Relaxed structures from a DFT study of HCl adsorbed on Si-terminated C49-TiSi2(021) (axes a < c < b)

They can include metastable forms and reference structures, such as a clean host or a free molecule. Learned potentials proposed many of the starting structures, and made any amorphous part.

A slab (ClHSi60Ti30), relaxed in rev-vdW-DF2 with the first 50 atoms held:
92
Lattice="11.7086 0 0 -1.6479 11.592 0 0 0 25" pbc="T T F"
Si 1.822 2.099 6
Si 10.859 4.418 6
Si 8.188 6.736 6
Si 5.517 9.055 6
Si 2.845 11.373 6
Si 8.806 2.053 6.371
Si 6.135 4.371 6.371
Si 3.464 6.689 6.371
Si 0.793 9.008 6.371
Si 9.83 11.326 6.371
Ti 7.108 0.096 7.026
Ti 4.437 2.414 7.026
Ti 1.766 4.732 7.026
Ti -0.906 7.051 7.026
Ti 8.132 9.369 7.026
Ti 11.299 2.226 7.299
Ti 8.627 4.544 7.299
Ti 5.956 6.863 7.299
Ti 3.285 9.181 7.299
Ti 0.614 11.499 7.299
Si 9.6 0.269 7.954
Si 6.929 2.587 7.954
Si 4.258 4.906 7.954
Si 1.586 7.224 7.954
Si -1.085 9.543 7.954
Si 4.876 0.222 8.325
Si 2.205 2.541 8.325
Si -0.466 4.859 8.325
Si 8.571 7.177 8.325
Si 5.9 9.496 8.325
Si 0.732 0.844 9.162
Si 9.77 3.162 9.162
Si 7.098 5.481 9.162
Si 4.427 7.799 9.162
Si 1.756 10.117 9.162
Si 7.717 0.797 9.533
Si 5.045 3.115 9.533
Si 2.374 5.434 9.533
Si -0.297 7.752 9.533
Si 8.74 10.07 9.533
Ti 3.347 1.158 10.188
Ti 0.676 3.477 10.188
Ti 9.713 5.795 10.188
Ti 7.042 8.114 10.188
Ti 4.371 10.432 10.188
Ti 10.209 0.97 10.46
Ti 7.538 3.289 10.46
Ti 4.866 5.607 10.46
Ti 2.195 7.926 10.46
Ti -0.476 10.244 10.46
Si 5.844 1.337 11.136
Si 3.174 3.655 11.136
Si 0.502 5.975 11.136
Si 9.538 8.293 11.136
Si 6.868 10.611 11.136
Si 1.148 1.323 11.516
Si 10.184 3.639 11.513
Si 7.515 5.96 11.516
Si 4.844 8.279 11.516
Si 2.172 10.598 11.516
Si 8.713 1.945 12.321
Si 6.043 4.266 12.326
Si 3.374 6.584 12.326
Si 0.701 8.903 12.326
Si 9.739 11.22 12.326
Si 3.925 1.824 12.814
Si 1.254 4.141 12.815
Si 10.289 6.461 12.815
Si 7.62 8.779 12.815
Si 4.949 11.098 12.813
Ti 11.247 2.169 13.332
Ti 8.578 4.485 13.333
Ti 5.908 6.807 13.337
Ti 3.237 9.126 13.336
Ti 0.565 11.444 13.337
Ti 6.462 2.048 13.617
Ti 3.789 4.367 13.616
Ti 1.121 6.688 13.61
Ti 10.156 9.002 13.616
Ti 7.484 11.323 13.617
Si 4.795 0.125 14.366
Si 2.122 2.443 14.367
Si -0.549 4.763 14.354
Si 8.486 7.081 14.368
Si 5.815 9.402 14.366
Si 8.885 2.142 14.642
Si 6.217 4.462 14.643
Si 3.544 6.782 14.642
Si 0.872 9.101 14.642
Si 9.908 11.42 14.643
H 10.621 4.06 16.677
Cl 10.077 3.394 17.672

A slab (ClHSi60Ti30), relaxed in rev-vdW-DF2 with the first 50 atoms held:
92
Lattice="11.7086 0 0 -1.6479 11.592 0 0 0 25" pbc="T T F"
Si 1.822 2.099 6
Si 10.859 4.418 6
Si 8.188 6.736 6
Si 5.517 9.055 6
Si 2.845 11.373 6
Si 8.806 2.053 6.371
Si 6.135 4.371 6.371
Si 3.464 6.689 6.371
Si 0.793 9.008 6.371
Si 9.83 11.326 6.371
Ti 7.108 0.096 7.026
Ti 4.437 2.414 7.026
Ti 1.766 4.732 7.026
Ti -0.906 7.051 7.026
Ti 8.132 9.369 7.026
Ti 11.299 2.226 7.299
Ti 8.627 4.544 7.299
Ti 5.956 6.863 7.299
Ti 3.285 9.181 7.299
Ti 0.614 11.499 7.299
Si 9.6 0.269 7.954
Si 6.929 2.587 7.954
Si 4.258 4.906 7.954
Si 1.586 7.224 7.954
Si -1.085 9.543 7.954
Si 4.876 0.222 8.325
Si 2.205 2.541 8.325
Si -0.466 4.859 8.325
Si 8.571 7.177 8.325
Si 5.9 9.496 8.325
Si 0.732 0.844 9.162
Si 9.77 3.162 9.162
Si 7.098 5.481 9.162
Si 4.427 7.799 9.162
Si 1.756 10.117 9.162
Si 7.717 0.797 9.533
Si 5.045 3.115 9.533
Si 2.374 5.434 9.533
Si -0.297 7.752 9.533
Si 8.74 10.07 9.533
Ti 3.347 1.158 10.188
Ti 0.676 3.477 10.188
Ti 9.713 5.795 10.188
Ti 7.042 8.114 10.188
Ti 4.371 10.432 10.188
Ti 10.209 0.97 10.46
Ti 7.538 3.289 10.46
Ti 4.866 5.607 10.46
Ti 2.195 7.926 10.46
Ti -0.476 10.244 10.46
Si 5.845 1.337 11.136
Si 3.174 3.656 11.135
Si 0.501 5.975 11.136
Si 9.539 8.292 11.136
Si 6.867 10.611 11.136
Si 1.144 1.318 11.511
Si 10.185 3.642 11.516
Si 7.514 5.961 11.516
Si 4.844 8.278 11.516
Si 2.172 10.596 11.516
Si 8.714 1.947 12.326
Si 6.045 4.266 12.325
Si 3.373 6.585 12.325
Si 0.701 8.901 12.326
Si 9.736 11.218 12.327
Si 3.927 1.824 12.814
Si 1.253 4.144 12.813
Si 10.291 6.46 12.815
Si 7.619 8.779 12.812
Si 4.947 11.098 12.815
Ti 11.25 2.17 13.335
Ti 8.579 4.489 13.337
Ti 5.906 6.805 13.339
Ti 3.236 9.125 13.337
Ti 0.565 11.443 13.335
Ti 6.46 2.049 13.617
Ti 3.791 4.368 13.612
Ti 1.12 6.684 13.617
Ti 10.156 9.003 13.616
Ti 7.484 11.322 13.616
Si 2.109 2.43 14.349
Si 4.793 0.127 14.369
Si -0.549 4.763 14.369
Si 8.487 7.082 14.367
Si 5.817 9.4 14.367
Si 8.887 2.144 14.642
Si 6.214 4.461 14.642
Si 3.542 6.781 14.643
Si 0.872 9.1 14.642
Si 9.91 11.419 14.643
H 2.979 3.442 16.391
Cl 3.431 3.966 17.523

A slab (ClHSi60Ti30), relaxed in rev-vdW-DF2 with the first 50 atoms held:
92
Lattice="11.7086 0 0 -1.6479 11.592 0 0 0 25" pbc="T T F"
Si 1.822 2.099 6
Si 10.859 4.418 6
Si 8.188 6.736 6
Si 5.517 9.055 6
Si 2.845 11.373 6
Si 8.806 2.053 6.371
Si 6.135 4.371 6.371
Si 3.464 6.689 6.371
Si 0.793 9.008 6.371
Si 9.83 11.326 6.371
Ti 7.108 0.096 7.026
Ti 4.437 2.414 7.026
Ti 1.766 4.732 7.026
Ti -0.906 7.051 7.026
Ti 8.132 9.369 7.026
Ti 11.299 2.226 7.299
Ti 8.627 4.544 7.299
Ti 5.956 6.863 7.299
Ti 3.285 9.181 7.299
Ti 0.614 11.499 7.299
Si 9.6 0.269 7.954
Si 6.929 2.587 7.954
Si 4.258 4.906 7.954
Si 1.586 7.224 7.954
Si -1.085 9.543 7.954
Si 4.876 0.222 8.325
Si 2.205 2.541 8.325
Si -0.466 4.859 8.325
Si 8.571 7.177 8.325
Si 5.9 9.496 8.325
Si 0.732 0.844 9.162
Si 9.77 3.162 9.162
Si 7.098 5.481 9.162
Si 4.427 7.799 9.162
Si 1.756 10.117 9.162
Si 7.717 0.797 9.533
Si 5.045 3.115 9.533
Si 2.374 5.434 9.533
Si -0.297 7.752 9.533
Si 8.74 10.07 9.533
Ti 3.347 1.158 10.188
Ti 0.676 3.477 10.188
Ti 9.713 5.795 10.188
Ti 7.042 8.114 10.188
Ti 4.371 10.432 10.188
Ti 10.209 0.97 10.46
Ti 7.538 3.289 10.46
Ti 4.866 5.607 10.46
Ti 2.195 7.926 10.46
Ti -0.476 10.244 10.46
Si 5.844 1.337 11.136
Si 3.173 3.655 11.136
Si 0.502 5.974 11.135
Si 9.539 8.293 11.136
Si 6.867 10.612 11.136
Si 1.148 1.324 11.516
Si 10.186 3.642 11.516
Si 7.512 5.958 11.514
Si 4.843 8.278 11.516
Si 2.173 10.598 11.516
Si 8.716 1.947 12.326
Si 6.042 4.265 12.323
Si 3.372 6.584 12.326
Si 0.703 8.903 12.326
Si 9.738 11.222 12.326
Si 3.925 1.824 12.812
Si 1.254 4.143 12.812
Si 10.293 6.46 12.813
Si 7.618 8.781 12.816
Si 4.948 11.097 12.815
Ti 11.249 2.171 13.338
Ti 8.578 4.488 13.332
Ti 5.907 6.804 13.336
Ti 3.237 9.125 13.337
Ti 0.566 11.444 13.336
Ti 6.461 2.049 13.615
Ti 3.789 4.366 13.617
Ti 1.118 6.685 13.615
Ti 10.159 9.006 13.61
Ti 7.484 11.321 13.617
Si 4.792 0.128 14.366
Si 2.122 2.444 14.365
Si -0.545 4.76 14.366
Si 8.489 7.082 14.353
Si 5.815 9.399 14.368
Si 8.883 2.147 14.643
Si 6.214 4.46 14.642
Si 3.544 6.78 14.642
Si 0.873 9.1 14.642
Si 9.909 11.419 14.642
H 8.589 6.007 16.611
Cl 8.392 5.182 17.613

A slab (ClHSi60Ti30), relaxed in rev-vdW-DF2 with the first 50 atoms held:
92
Lattice="11.7086 0 0 -1.6479 11.592 0 0 0 25" pbc="T T F"
Si 1.822 2.099 6
Si 10.859 4.418 6
Si 8.188 6.736 6
Si 5.517 9.055 6
Si 2.845 11.373 6
Si 8.806 2.053 6.371
Si 6.135 4.371 6.371
Si 3.464 6.689 6.371
Si 0.793 9.008 6.371
Si 9.83 11.326 6.371
Ti 7.108 0.096 7.026
Ti 4.437 2.414 7.026
Ti 1.766 4.732 7.026
Ti -0.906 7.051 7.026
Ti 8.132 9.369 7.026
Ti 11.299 2.226 7.299
Ti 8.627 4.544 7.299
Ti 5.956 6.863 7.299
Ti 3.285 9.181 7.299
Ti 0.614 11.499 7.299
Si 9.6 0.269 7.954
Si 6.929 2.587 7.954
Si 4.258 4.906 7.954
Si 1.586 7.224 7.954
Si -1.085 9.543 7.954
Si 4.876 0.222 8.325
Si 2.205 2.541 8.325
Si -0.466 4.859 8.325
Si 8.571 7.177 8.325
Si 5.9 9.496 8.325
Si 0.732 0.844 9.162
Si 9.77 3.162 9.162
Si 7.098 5.481 9.162
Si 4.427 7.799 9.162
Si 1.756 10.117 9.162
Si 7.717 0.797 9.533
Si 5.045 3.115 9.533
Si 2.374 5.434 9.533
Si -0.297 7.752 9.533
Si 8.74 10.07 9.533
Ti 3.347 1.158 10.188
Ti 0.676 3.477 10.188
Ti 9.713 5.795 10.188
Ti 7.042 8.114 10.188
Ti 4.371 10.432 10.188
Ti 10.209 0.97 10.46
Ti 7.538 3.289 10.46
Ti 4.866 5.607 10.46
Ti 2.195 7.926 10.46
Ti -0.476 10.244 10.46
Si 5.845 1.338 11.135
Si 3.172 3.656 11.136
Si 0.501 5.973 11.136
Si 9.538 8.292 11.136
Si 6.868 10.611 11.136
Si 1.148 1.323 11.515
Si 10.186 3.642 11.516
Si 7.515 5.96 11.516
Si 4.843 8.278 11.516
Si 2.167 10.592 11.511
Si 8.716 1.947 12.325
Si 6.044 4.267 12.325
Si 3.372 6.583 12.326
Si 0.699 8.9 12.326
Si 9.738 11.22 12.326
Si 3.925 1.826 12.813
Si 1.254 4.142 12.815
Si 10.29 6.46 12.812
Si 7.619 8.779 12.815
Si 4.95 11.098 12.814
Ti 11.25 2.17 13.337
Ti 8.577 4.487 13.339
Ti 5.908 6.806 13.337
Ti 3.236 9.125 13.335
Ti 0.564 11.443 13.335
Ti 6.462 2.05 13.612
Ti 3.791 4.365 13.617
Ti 1.118 6.684 13.616
Ti 10.155 9.003 13.616
Ti 7.483 11.323 13.617
Si 4.78 0.112 14.348
Si 2.123 2.444 14.369
Si -0.55 4.764 14.367
Si 8.489 7.081 14.367
Si 5.816 9.401 14.369
Si 8.886 2.143 14.643
Si 6.213 4.463 14.642
Si 3.544 6.782 14.642
Si 0.873 9.1 14.643
Si 9.91 11.418 14.642
H 5.641 1.13 16.387
Cl 6.089 1.659 17.519

A slab (ClHSi60Ti30), relaxed in rev-vdW-DF2 with the first 50 atoms held:
92
Lattice="11.7086 0 0 -1.6479 11.592 0 0 0 25" pbc="T T F"
Si 1.822 2.099 6
Si 10.859 4.418 6
Si 8.188 6.736 6
Si 5.517 9.055 6
Si 2.845 11.373 6
Si 8.806 2.053 6.371
Si 6.135 4.371 6.371
Si 3.464 6.689 6.371
Si 0.793 9.008 6.371
Si 9.83 11.326 6.371
Ti 7.108 0.096 7.026
Ti 4.437 2.414 7.026
Ti 1.766 4.732 7.026
Ti -0.906 7.051 7.026
Ti 8.132 9.369 7.026
Ti 11.299 2.226 7.299
Ti 8.627 4.544 7.299
Ti 5.956 6.863 7.299
Ti 3.285 9.181 7.299
Ti 0.614 11.499 7.299
Si 9.6 0.269 7.954
Si 6.929 2.587 7.954
Si 4.258 4.906 7.954
Si 1.586 7.224 7.954
Si -1.085 9.543 7.954
Si 4.876 0.222 8.325
Si 2.205 2.541 8.325
Si -0.466 4.859 8.325
Si 8.571 7.177 8.325
Si 5.9 9.496 8.325
Si 0.732 0.844 9.162
Si 9.77 3.162 9.162
Si 7.098 5.481 9.162
Si 4.427 7.799 9.162
Si 1.756 10.117 9.162
Si 7.717 0.797 9.533
Si 5.045 3.115 9.533
Si 2.374 5.434 9.533
Si -0.297 7.752 9.533
Si 8.74 10.07 9.533
Ti 3.347 1.158 10.188
Ti 0.676 3.477 10.188
Ti 9.713 5.795 10.188
Ti 7.042 8.114 10.188
Ti 4.371 10.432 10.188
Ti 10.209 0.97 10.46
Ti 7.538 3.289 10.46
Ti 4.866 5.607 10.46
Ti 2.195 7.926 10.46
Ti -0.476 10.244 10.46
Si 5.843 1.338 11.135
Si 3.172 3.656 11.136
Si 0.501 5.974 11.136
Si 9.54 8.292 11.136
Si 6.868 10.611 11.136
Si 1.149 1.323 11.516
Si 10.186 3.643 11.516
Si 7.514 5.96 11.516
Si 4.842 8.276 11.514
Si 2.173 10.598 11.516
Si 8.715 1.948 12.326
Si 6.044 4.265 12.326
Si 3.372 6.582 12.323
Si 0.701 8.903 12.326
Si 9.739 11.22 12.326
Si 3.925 1.825 12.811
Si 1.254 4.143 12.812
Si 10.291 6.461 12.815
Si 7.62 8.778 12.817
Si 4.947 11.1 12.813
Ti 11.251 2.171 13.336
Ti 8.579 4.489 13.337
Ti 5.905 6.806 13.336
Ti 3.236 9.124 13.333
Ti 0.567 11.443 13.339
Ti 6.461 2.047 13.615
Ti 3.789 4.366 13.617
Ti 1.119 6.685 13.615
Ti 10.155 9.003 13.617
Ti 7.487 11.326 13.61
Si 4.789 0.131 14.366
Si 2.121 2.445 14.365
Si -0.547 4.762 14.366
Si 8.488 7.079 14.368
Si 5.816 9.402 14.354
Si 8.886 2.145 14.642
Si 6.214 4.463 14.642
Si 3.541 6.78 14.642
Si 0.876 9.096 14.643
Si 9.911 11.418 14.642
H 4.706 9.367 16.613
Cl 3.908 9.063 17.61
